Relaxed structures from a DFT study of SiN adsorbed on Al-terminated RuAl(100)

They can include metastable forms and reference structures, such as a clean host or a free molecule. Learned potentials proposed many of the starting structures, and made any amorphous part.

A slab (Al48NRu36Si), relaxed in rev-vdW-DF2 with the first 48 atoms held:
86
Lattice="10.7907 0 0 -4.1503 9.9606 0 0 0 25" pbc="T T F"
Al 0 0 6
Al 4.15 0.83 6
Al 8.3 1.66 6
Al 1.66 2.49 6
Al 5.81 3.32 6
Al -0.83 4.15 6
Al 3.32 4.98 6
Al 7.471 5.81 6
Al 0.83 6.64 6
Al 4.98 7.471 6
Al -1.66 8.3 6
Al 2.49 9.131 6
Ru 2.075 0.415 7.496
Ru 6.225 1.245 7.496
Ru -0.415 2.075 7.496
Ru 3.735 2.905 7.496
Ru 7.886 3.735 7.496
Ru 1.245 4.565 7.496
Ru 5.395 5.395 7.496
Ru -1.245 6.225 7.496
Ru 2.905 7.056 7.496
Ru 7.055 7.886 7.496
Ru 0.415 8.716 7.496
Ru 4.565 9.546 7.496
Al 0 0 8.993
Al 4.15 0.83 8.993
Al 8.3 1.66 8.993
Al 1.66 2.49 8.993
Al 5.81 3.32 8.993
Al -0.83 4.15 8.993
Al 3.32 4.98 8.993
Al 7.471 5.81 8.993
Al 0.83 6.64 8.993
Al 4.98 7.471 8.993
Al -1.66 8.3 8.993
Al 2.49 9.131 8.993
Ru 2.075 0.415 10.489
Ru 6.225 1.245 10.489
Ru -0.415 2.075 10.489
Ru 3.735 2.905 10.489
Ru 7.886 3.735 10.489
Ru 1.245 4.565 10.489
Ru 5.395 5.395 10.489
Ru -1.245 6.225 10.489
Ru 2.905 7.056 10.489
Ru 7.055 7.886 10.489
Ru 0.415 8.716 10.489
Ru 4.565 9.546 10.489
Al 4.147 0.811 12.006
Al 8.293 1.656 11.96
Al 1.655 2.491 11.97
Al 5.81 3.311 11.96
Al -0.821 4.13 11.951
Al 3.312 4.991 11.961
Al 7.448 5.811 11.951
Al 0.841 6.667 11.996
Al 4.983 7.466 11.97
Al -1.64 8.321 11.996
Al 2.474 9.12 12.006
Al -4.137 9.957 11.961
Ru -1.256 6.209 13.407
Ru 2.078 0.394 13.543
Ru 6.218 1.234 13.507
Ru -0.424 2.073 13.517
Ru 3.724 2.933 13.493
Ru 7.881 3.728 13.498
Ru 1.232 4.583 13.546
Ru 5.397 5.387 13.517
Ru 2.885 7.05 13.543
Ru 7.077 7.88 13.546
Ru 4.595 9.546 13.493
Ru 0.426 8.732 13.695
Al 0.009 0.009 14.795
Al 8.284 1.652 14.775
Al 1.645 2.49 14.768
Al 5.809 3.302 14.775
Al -0.856 4.166 14.767
Al 3.325 4.992 14.795
Al 7.495 5.792 14.767
Al 4.986 7.456 14.768
Al 4.062 1.006 14.932
Al 0.79 6.57 14.926
Al -1.71 8.237 14.926
Al 2.687 9.117 14.932
N -0.124 7.906 15.908
Si 0.805 9.3 16.436

A slab (Al48NRu36Si), relaxed in rev-vdW-DF2 with the first 48 atoms held:
86
Lattice="10.7907 0 0 -4.1503 9.9606 0 0 0 25" pbc="T T F"
Al 0 0 6
Al 4.15 0.83 6
Al 8.3 1.66 6
Al 1.66 2.49 6
Al 5.81 3.32 6
Al -0.83 4.15 6
Al 3.32 4.98 6
Al 7.471 5.81 6
Al 0.83 6.64 6
Al 4.98 7.471 6
Al -1.66 8.3 6
Al 2.49 9.131 6
Ru 2.075 0.415 7.496
Ru 6.225 1.245 7.496
Ru -0.415 2.075 7.496
Ru 3.735 2.905 7.496
Ru 7.886 3.735 7.496
Ru 1.245 4.565 7.496
Ru 5.395 5.395 7.496
Ru -1.245 6.225 7.496
Ru 2.905 7.056 7.496
Ru 7.055 7.886 7.496
Ru 0.415 8.716 7.496
Ru 4.565 9.546 7.496
Al 0 0 8.993
Al 4.15 0.83 8.993
Al 8.3 1.66 8.993
Al 1.66 2.49 8.993
Al 5.81 3.32 8.993
Al -0.83 4.15 8.993
Al 3.32 4.98 8.993
Al 7.471 5.81 8.993
Al 0.83 6.64 8.993
Al 4.98 7.471 8.993
Al -1.66 8.3 8.993
Al 2.49 9.131 8.993
Ru 2.075 0.415 10.489
Ru 6.225 1.245 10.489
Ru -0.415 2.075 10.489
Ru 3.735 2.905 10.489
Ru 7.886 3.735 10.489
Ru 1.245 4.565 10.489
Ru 5.395 5.395 10.489
Ru -1.245 6.225 10.489
Ru 2.905 7.056 10.489
Ru 7.055 7.886 10.489
Ru 0.415 8.716 10.489
Ru 4.565 9.546 10.489
Al 0.001 -0.001 11.968
Al 4.15 0.822 11.973
Al 8.3 1.66 11.967
Al 1.66 2.498 11.973
Al 5.81 3.321 11.968
Al -0.828 4.153 11.971
Al 3.322 4.979 11.972
Al 7.478 5.813 11.973
Al 0.83 6.64 11.986
Al 4.973 7.467 11.973
Al -1.662 8.302 11.972
Al 2.488 9.128 11.971
Ru 2.072 0.421 13.532
Ru 6.227 1.245 13.527
Ru -0.417 2.075 13.527
Ru 3.739 2.9 13.532
Ru 7.886 3.734 13.527
Ru 1.243 4.59 13.534
Ru 5.402 5.394 13.532
Ru -1.222 6.233 13.534
Ru 2.882 7.048 13.534
Ru 7.049 7.887 13.532
Ru 0.417 8.691 13.534
Ru 4.564 9.547 13.527
Al -0.001 0 14.798
Al 4.154 0.804 14.788
Al 8.3 1.66 14.797
Al 1.656 2.516 14.788
Al 5.811 3.32 14.798
Al -0.824 4.16 14.788
Al 3.316 4.983 14.791
Al 7.496 5.816 14.788
Al 4.955 7.464 14.788
Al -1.656 8.298 14.791
Al 2.484 9.121 14.788
Al 0.83 6.64 15.062
N 0.83 6.641 16.906
Si 0.83 6.641 18.489
